Relaxed structures: amorphous In66Hf23Al11 oxide

A learned potential made each cell by melting and quenching, and DFT then relaxed it at 0 K.

A cell of the glass, with its volume free (Al4Hf9In26O63), relaxed in r2SCAN+rVV10:
102
Lattice="10.9457 0 0 0 10.9457 0 0 0 10.9457" pbc="T T T"
In 2.892 4.307 0.002
In 6.733 10.69 0.243
O 2.985 7.949 0.443
O 5.588 1.539 0.673
In 1.671 1.569 0.694
O 8.47 1.017 0.783
O 6.254 6.606 0.891
O 7.913 9.073 0.966
O 0.196 8.436 1.102
In 9.732 10.146 1.086
In 10.212 4.227 1.349
O 0.849 5.565 1.297
O 3.487 5.729 1.43
O 9.074 6.144 1.396
In 2.162 9.518 1.632
Hf 4.555 7.385 1.698
O 2.831 3.207 1.84
O 4.49 9.409 1.931
O 0.113 2.484 2.242
Hf 7.318 5.424 2.216
O 2.322 0.471 2.329
O 8.338 3.654 2.262
In 5.858 2.333 2.549
O 5.598 4.343 2.496
In 9.103 1.678 2.814
In 0.239 6.925 2.783
O 10.255 10.81 2.975
Hf 3.48 4.669 3.165
O 7.117 0.873 3.263
O 1.711 8.426 3.386
O 4.272 6.896 3.586
In 4.779 10.46 3.629
In 1.489 1.73 3.718
O 4.459 1.528 3.876
O 7.255 6.465 3.851
O 1.925 5.81 4.036
O 10.06 7.886 4.193
O 6.387 9.433 4.552
O 2.316 3.365 4.65
O 10.608 4.61 4.662
In 8.126 8.266 4.716
In 0.008 9.787 4.694
O 9.107 2.019 4.936
O 4.639 4.441 4.868
Hf 2.722 7.52 4.945
O 3.668 9.453 5.095
O 1.422 0.289 5.192
In 7.508 0.543 5.31
Al 1.263 4.644 5.415
In 6.1 5.688 5.505
O 9.024 10.08 5.626
In 4.307 2.587 5.707
Hf 9.484 3.667 5.999
O 7.585 4.333 6.088
O 1.42 8.741 6.14
O 4.298 6.9 6.257
O 6.299 1.916 6.374
O 7.155 7.287 6.434
In 5.406 8.72 6.367
Al 2.575 10.373 6.422
O 1.821 6.074 6.533
O 3.616 0.968 6.743
O 0.571 3.539 6.955
O 6.719 10.199 7.071
O 9.733 5.616 7.207
O 3.3 3.717 7.283
O 9.431 8.223 7.403
In 0.381 7.425 7.498
Al 8.441 6.786 7.595
O 3.892 9.554 7.605
Hf 6.87 3.266 7.789
O 5.663 4.973 7.798
Hf 3.549 5.617 7.765
O 1.606 0.074 7.868
In 2.068 2.128 7.862
O 8.891 2.928 7.896
In 8.638 10.084 7.97
In 5.286 0.296 8.185
O 10.067 0.621 8.428
O 5.255 2.239 8.763
In 10.86 4.579 8.763
O 1.427 8.437 9.047
O 4.287 6.947 9.145
O 7.704 6.751 9.198
O 7.523 0.525 9.274
O 2.016 5.398 9.292
Hf 0.537 10.351 9.393
O 10.47 6.501 9.59
In 3.534 8.96 9.577
Hf 9.095 1.794 9.817
In 5.951 5.896 9.802
O 9.697 9.339 9.843
O 2.112 2.622 9.919
O 7.364 3.265 9.891
O 5.287 9.988 9.911
Al 5.743 2.732 10.36
O 10.222 3.458 10.362
O 4.913 4.252 10.529
O 2.201 10.493 10.634
In 1.224 6.998 10.676
In 8.922 7.544 10.733
O 10.832 0.725 10.854

A cell of the glass, with its volume free (Al4Hf9In26O63), relaxed in r2SCAN+rVV10:
102
Lattice="10.893 0 0 0 10.893 0 0 0 10.893" pbc="T T T"
O 9.041 8.169 0.069
O 2.815 4.903 0.422
In 7.02 8.102 0.371
O 8.086 2.637 0.55
O 5.541 4.704 0.724
O 0.464 4.092 0.78
O 10.812 1.336 0.96
In 10.766 8.892 1.041
O 5.4 1.742 1.138
In 3.548 8.895 1.237
In 3.863 3.205 1.36
In 8.211 4.74 1.496
Hf 1.234 5.941 1.462
O 1.666 10.044 1.5
O 5.624 8.803 1.627
O 7.354 6.621 1.986
O 2.643 7.267 2.128
Hf 0.07 2.765 2.316
O 7.519 10.836 2.289
In 7.043 2.036 2.412
O 10.505 6.872 2.376
O 4.057 10.599 2.439
O 2.123 2.34 2.485
O 9.742 4.328 2.715
In 5.508 5.586 2.675
O 9.844 9.537 2.848
O 9.203 1.845 3.192
O 6.911 4.014 3.177
O 4.095 4.06 3.206
Al 8.943 0.08 3.302
Hf 2.349 0.319 3.286
In 8.732 7.648 3.322
Hf 5.873 10.055 3.261
O 1.603 5.231 3.444
O 4.828 7.116 3.856
O 0.458 0.77 3.972
O 6.076 1.059 4.135
O 7.206 8.78 4.149
In 2.787 6.893 4.206
In 10.542 5.397 4.27
O 0.44 3.221 4.442
O 2.129 9.487 4.353
Hf 2.566 3.485 4.481
O 3.297 1.483 4.659
O 8.406 5.913 4.73
Al 10.121 1.905 4.91
In 0.072 9.706 4.87
O 10.194 7.828 4.988
O 9.164 0.173 5.11
O 4.846 9.783 5.145
In 7.162 4.272 5.309
O 3.368 5.125 5.432
In 5.842 7.86 5.492
O 8.643 2.883 5.759
Hf 5.013 1.055 5.864
O 2.306 7.447 6.099
O 5.554 3.041 6.168
O 10.864 5.387 6.322
O 5.803 5.85 6.383
In 2.958 9.396 6.407
In 9.178 6.882 6.5
O 2.728 3.088 6.63
O 10.633 1.911 6.679
O 0.882 10.287 6.76
O 6.487 0.193 7.027
In 8.43 1.008 6.964
Hf 4.269 4.427 7.031
O 7.342 7.852 6.964
O 3.507 0.398 7.2
In 1.662 1.393 7.255
In 9.899 3.817 7.446
O 8.22 5.267 7.597
In 1.394 6.439 7.695
O 4.776 8.826 7.809
Al 6.757 6.265 7.964
O 10.334 7.458 8.148
O 8.778 10.185 8.174
Hf 6.801 9.44 8.265
In 10.822 9.433 8.393
O 2.976 5.169 8.532
O 2.019 8.489 8.481
O 8.661 2.414 8.659
O 5.687 4.993 8.719
O 0.179 4.9 8.905
O 5.627 2.232 9.097
Al 3.602 8.828 9.147
O 0.82 1.882 9.198
O 6.771 7.507 9.297
In 7.071 3.568 9.713
In 1.651 3.745 9.89
In 9.821 6.439 9.929
O 6.325 10.262 10.019
In 9.593 1.408 10.226
In 4.368 5.74 10.184
O 3.451 10.308 10.17
O 10.775 10.335 10.21
Hf 4.992 0.888 10.307
O 8.282 5.181 10.389
O 4.05 7.722 10.418
O 3.116 2.106 10.576
In 1.647 0.555 10.767
O 0.717 7.162 10.841

A cell of the glass, with its volume free (Al5Hf9In25O63), relaxed in r2SCAN+rVV10:
102
Lattice="10.9054 0 0 0 10.9054 0 0 0 10.9054" pbc="T T T"
O 2.62 4.375 0.065
O 6.981 10.113 0.158
O 4.289 1.75 0.445
O 10.404 3.624 0.4
O 9.473 1.134 0.684
In 3.64 5.92 0.949
O 1.483 1.813 1.027
O 5.68 5.065 1.186
O 6.839 1.99 1.274
In 2.987 0.3 1.487
Hf 8.683 2.852 1.471
In 10.284 6.319 1.502
In 10.723 10.47 1.711
In 1.604 3.819 1.801
O 1.423 6.008 1.818
O 10.334 8.4 1.845
In 5.038 3.03 1.888
O 3.58 7.614 2.045
In 6.859 0.12 2.148
O 8.87 4.852 2.251
O 1.734 9.816 2.364
O 4.884 10.267 2.437
O 7.205 7.555 2.498
O 3.514 4.237 2.718
In 1.592 7.809 2.958
In 5.257 8.169 3.006
O 8.559 10.292 2.978
In 7.008 5.556 3.148
O 10.903 0.739 3.441
O 3.243 1.466 3.375
O 8.563 2.275 3.458
O 6.065 3.707 3.51
In 8.976 8.227 3.532
O 0.699 3.431 3.612
O 10.426 6.599 3.713
O 6.232 1.11 4.1
In 10.019 4.624 4.227
O 5.325 6.337 4.308
Hf 4.513 0.142 4.44
Hf 1.42 1.722 4.439
Hf 9.159 0.571 4.626
Al 7.06 2.753 4.699
In 4.347 4.445 4.738
O 7.994 4.511 4.865
O 5.198 9.143 4.882
O 10.145 9.442 4.871
O 2.056 8.071 5.033
O 7.997 7.251 5.319
O 2.489 0.118 5.384
O 2.655 5.315 5.525
O 10.757 1.162 5.914
O 5.695 3.197 5.943
In 1.033 9.658 5.948
O 7.999 10.383 5.936
O 8.193 2.022 5.971
In 5.778 7.48 6.06
O 2.213 2.558 6.212
O 10.515 4.075 6.177
Al 2.462 6.884 6.254
O 4.791 0.433 6.423
In 8.945 8.653 6.586
In 8.03 5.491 6.68
In 1.462 4.416 7.146
Hf 9.738 2.474 7.178
O 6.022 5.746 7.245
In 6.427 10.431 7.243
Hf 3.028 1.059 7.296
O 3.904 7.239 7.267
O 1.207 6.601 7.483
O 7.076 8.39 7.533
O 10.721 9.082 7.506
In 6.319 2.788 7.886
O 2.313 10.159 7.897
O 8.235 3.782 8.009
O 9.424 6.259 8.013
O 3.269 4.488 8.157
Al 4.632 5.599 8.367
O 4.545 1.695 8.561
O 10.892 3.621 8.721
O 7.035 0.879 8.775
O 9.835 1.296 8.81
Hf 10.853 7.563 8.837
O 1.94 1.642 9.047
O 5.372 9.453 8.97
In 3.614 8.363 9.095
O 5.501 4.191 9.355
O 9.087 8.83 9.499
Hf 9.362 4.774 9.595
Al 1.747 10.196 9.615
In 3.498 3.07 9.734
In 7.083 8.189 9.695
O 1.604 8.381 9.701
O 4.517 6.639 9.884
In 8.736 10.844 9.92
In 5.332 0.32 10.139
O 7.562 6.24 10.066
Hf 0.288 1.982 10.249
O 10.449 6.274 10.378
O 3.311 10.284 10.483
O 0.367 10.748 10.496
Al 6.538 4.939 10.576
O 7.915 3.835 10.719

A cell of the glass, with its volume free (Al4Hf9In26O63), relaxed in r2SCAN+rVV10:
102
Lattice="10.971 0 0 0 10.971 0 0 0 10.971" pbc="T T T"
O 6.699 5.96 0.011
O 5.961 0.087 0.254
Hf 7.66 4.196 0.392
In 8.084 10.946 0.516
O 9.263 5.694 0.638
O 5.612 3.852 0.714
O 0.83 4.362 0.903
O 8.784 8.78 0.972
In 4.419 1.255 1.102
Hf 2.3 5.794 1.142
In 4.603 8.428 1.076
O 9.884 0.998 1.339
O 2.253 1.735 1.282
O 0.899 9.253 1.516
In 0.789 0.31 1.608
O 8.399 3.629 2.143
O 4.066 10.306 2.225
In 10.363 4.858 2.329
O 6.338 8.525 2.416
O 7.639 0.451 2.491
O 0.967 6.612 2.522
O 3.842 6.843 2.544
In 4.972 4.245 2.651
O 2.811 4.43 2.807
O 5.191 2.069 2.87
In 8.377 7.878 2.868
Al 0.73 8.329 2.999
Hf 9.012 1.878 3.053
O 6.411 5.652 3.139
In 6.001 10.503 3.227
O 10.809 2.984 3.288
In 1.886 2.578 3.461
O 1.267 0.369 3.688
O 9.245 5.963 3.684
O 10.172 8.462 3.793
In 5.516 7.332 4.067
In 2.546 6.373 4.201
O 1.998 8.472 4.198
In 3.038 10.268 4.309
In 7.73 4.757 4.464
O 9.392 0.625 4.594
O 7.814 2.731 4.601
O 3.39 1.54 4.684
Al 5.111 2.145 4.703
O 4.905 9.335 4.701
O 4.839 3.901 4.755
O 7.462 7.674 4.823
O 6.144 0.716 5.102
O 0.949 5.733 5.275
In 10.224 6.925 5.348
In 0.166 0.543 5.562
O 4.148 6.504 5.619
O 1.126 2.419 5.774
In 8.05 1.196 6.124
O 6.641 5.181 6.211
O 9.454 4.887 6.421
In 5.468 10.378 6.595
O 3.32 10.748 6.605
In 0.598 4.273 6.699
Hf 4.751 4.519 6.738
Hf 2.918 1.908 6.759
O 4.905 2.396 6.773
O 9.7 8.194 6.803
In 7.6 8.049 6.86
O 0.667 10.104 6.932
O 2.791 3.942 7.048
O 7.909 10.181 6.995
Al 4.155 7.473 7.144
O 5.567 8.434 7.278
O 9.908 1.058 7.403
O 7.785 2.547 7.74
Hf 7.896 4.751 7.74
O 2.683 8.174 7.788
Hf 9.87 9.88 8.026
O 4.203 6.043 8.178
O 0.619 5.493 8.354
O 7.605 6.595 8.364
Hf 2.234 10.135 8.412
O 5.744 0.164 8.491
O 2.172 1.258 8.485
O 5.89 4.169 8.581
Hf 9.3 2.02 9.129
In 5.956 2.12 9.098
In 2.264 6.538 9.066
O 9.348 8.385 9.358
O 8.808 4.196 9.507
O 0.569 9.842 9.481
O 9.031 0.1 9.644
O 0.111 2.841 9.622
O 3.549 9.965 9.944
Al 5.287 10.148 9.851
In 4.917 5.297 10.141
O 4.161 2.089 10.195
In 2.132 2.652 10.202
In 10.692 4.995 10.158
In 7.73 7.564 10.31
O 5.923 8.597 10.342
O 2.851 4.658 10.357
O 7.654 2.236 10.522
O 0.958 6.817 10.726
O 3.625 6.931 10.923
In 10.716 8.512 10.9

A cell of the glass, with its volume free (Al4Hf9In26O63), relaxed in r2SCAN+rVV10:
102
Lattice="10.9803 0 0 0 10.9803 0 0 0 10.9803" pbc="T T T"
O 8.276 1.3 0.144
O 4.974 8.412 0.107
O 6.118 4.82 0.223
O 8.943 4.361 0.278
Al 6.503 1.094 0.391
O 3.501 3.533 0.427
O 9.685 9.102 0.546
O 2.519 6.127 0.637
O 7.595 7.263 0.583
O 4.633 0.436 0.819
O 6.991 10.294 0.903
In 2.164 0.013 1.071
In 9.204 10.952 1.414
O 0.224 0.625 1.467
O 0.945 3.659 1.644
O 6.296 2.241 1.718
In 1.402 7.453 1.847
O 10.643 6.301 1.94
In 5.11 9.489 1.863
In 9.059 7.606 1.97
In 9.968 4.347 2.137
In 2.877 4.637 2.096
O 2.801 9.236 2.084
In 6.437 4.247 2.315
O 2.741 1.456 2.384
Hf 4.724 1.559 2.828
O 8.225 5.18 2.959
In 0.778 1.969 3.059
O 4.406 3.646 3.064
O 0.125 8.716 3.132
O 9.63 2.495 3.198
O 2.642 6.32 3.364
O 5.853 8.28 3.377
O 8.454 10.926 3.424
O 5.618 10.832 3.478
O 8.383 7.971 3.893
In 1.865 9.483 3.993
O 6.581 2.635 4.173
O 5.84 5.277 4.22
O 0.86 3.839 4.257
Hf 7.136 9.656 4.404
O 1.249 0.458 4.465
Hf 8.301 1.672 4.5
O 4.033 1.768 4.831
In 5.05 7.164 4.853
In 7.871 5.506 4.996
In 10.168 8.18 5.04
Hf 5.034 3.541 5.222
In 1.9 5.605 5.154
O 1.218 7.794 5.418
O 3.335 9.744 5.458
O 8.667 3.665 5.815
O 7.042 0.309 5.894
Hf 2.652 0.722 5.912
O 9.748 1.257 5.874
In 10.794 3.071 5.887
O 6.124 8.841 6.047
O 8.806 9.369 6.042
O 3.379 4.352 6.054
O 9.284 6.58 6.274
O 3.575 6.945 6.259
O 6.454 6.334 6.423
O 0.709 4.825 6.785
O 1.454 2.127 6.874
O 6.1 3.544 6.86
Hf 2.292 8.453 7.102
Hf 5.447 10.442 7.139
In 7.722 7.79 7.257
O 1.67 10.377 7.258
In 8.861 0.033 7.419
O 4.133 0.933 7.366
Al 7.737 3.388 7.357
In 2.469 3.84 7.848
In 4.866 6.24 7.916
In 10.407 5.849 8.024
O 4.083 9.132 7.968
O 8.253 1.904 8.144
O 0.492 7.841 8.065
O 8.42 4.546 8.556
In 1.041 0.831 8.663
O 8.352 9.141 8.74
O 2.964 7.073 8.812
O 4.238 4.552 8.911
O 10.38 10.592 8.894
O 6.546 6.981 9.013
O 6.019 10.602 9.024
O 2.607 2.243 9.25
O 1.118 5.025 9.391
In 4.258 0.955 9.536
O 0.006 2.382 9.631
O 9.449 6.84 9.574
Hf 10.341 8.713 9.631
In 9.011 2.73 9.917
Al 1.853 6.473 10.048
In 3.396 8.807 9.952
O 2.501 10.696 10.037
O 5.753 2.257 10.093
Hf 7.758 5.754 10.295
In 6.873 8.922 10.267
Al 4.903 3.81 10.393
O 1.202 8.095 10.625
In 1.495 3.347 10.685

A cell of the glass, with its volume free (Al5Hf9In25O63), relaxed in r2SCAN+rVV10:
102
Lattice="10.9465 0 0 0 10.9465 0 0 0 10.9465" pbc="T T T"
In 0.864 1.987 0.126
O 6.096 6.983 0.115
O 4.919 1.203 0.347
O 7.774 1.046 0.476
O 10.798 0.199 0.85
O 7.613 4.592 0.877
Hf 8.124 6.819 0.891
In 4.079 7.034 0.923
O 10.095 5.839 0.975
O 2.13 6.038 0.975
O 2.998 2.814 1.232
In 8.872 10.255 1.269
Al 6.302 0.931 1.386
Hf 9.432 3.9 1.626
O 1.158 8.873 1.934
O 0.501 3.243 1.958
O 4.308 5.372 2.302
In 2.303 4.418 2.441
In 0.218 7.099 2.378
O 9.086 7.862 2.384
O 7.027 10.568 2.395
O 6.016 2.228 2.628
In 6.18 4.402 2.583
O 7.051 6.396 2.63
In 3.869 1.676 2.723
O 8.924 2.288 2.675
O 4.387 10.661 2.669
In 10.827 1.309 2.861
O 4.23 8.071 2.958
In 2.646 9.611 3.163
O 1.879 0.708 3.296
O 9.57 10.663 3.417
O 9.17 4.939 3.623
O 1.417 5.921 3.573
In 5.799 9.435 3.651
In 7.665 1.148 3.944
O 3.139 3.102 4.101
Hf 8.391 6.803 4.124
In 4.421 6.424 4.223
O 5.552 4.701 4.601
O 10.286 7.503 4.576
O 0.191 2.375 4.689
O 6.937 8.102 4.737
O 1.707 8.71 4.834
In 10.537 9.558 4.909
Hf 1.943 1.636 5.239
O 6.529 10.737 5.154
In 9.72 3.726 5.295
O 3.44 0.16 5.434
O 8.092 2.474 5.402
In 1.171 6.66 5.514
Al 4.141 3.82 5.617
O 5.209 2.379 5.746
O 3.108 5.484 5.713
O 0.889 0.015 6.039
O 4.779 7.505 6.032
O 7.966 6.446 6.224
O 9.235 10.362 6.314
O 0.134 5.043 6.375
Al 6.522 7.539 6.478
O 2.647 2.958 6.607
In 2.531 9.616 6.626
Al 7.53 10.378 6.583
In 6.756 3.27 6.826
In 4.843 0.733 6.889
O 8.694 4.177 7.217
O 4.951 4.511 7.211
O 2.197 7.665 7.337
O 10.461 7.625 7.37
O 7.115 8.906 7.438
O 6.863 0.797 7.483
Hf 3.956 6.231 7.518
In 10.557 0.307 7.707
O 0.067 2.39 7.661
Hf 1.331 3.95 7.777
Hf 9.315 6.067 7.757
O 4.025 9.998 8.008
O 5.786 6.794 8.285
Al 0.806 8.142 8.386
O 2.406 5.489 8.617
O 0.979 9.888 8.577
O 4.435 1.514 8.851
In 9.329 3.014 8.912
O 10.64 4.92 8.915
O 7.12 3.169 9.035
O 9.178 0.899 9.059
In 7.111 1.002 9.502
O 8.232 6.347 9.476
In 6.828 8.317 9.461
O 1.885 3.208 9.693
In 6.48 5.094 9.748
O 6.065 10.138 10.027
Hf 4.113 10.556 9.953
O 0.635 7.741 10.062
Hf 3.809 2.767 10.297
O 4.68 4.478 10.405
In 0.9 5.693 10.376
O 2.342 0.503 10.62
O 10.005 3.071 10.837
O 8.366 8.665 10.945
O 3.437 8.833 10.856
In 1.261 9.606 10.917
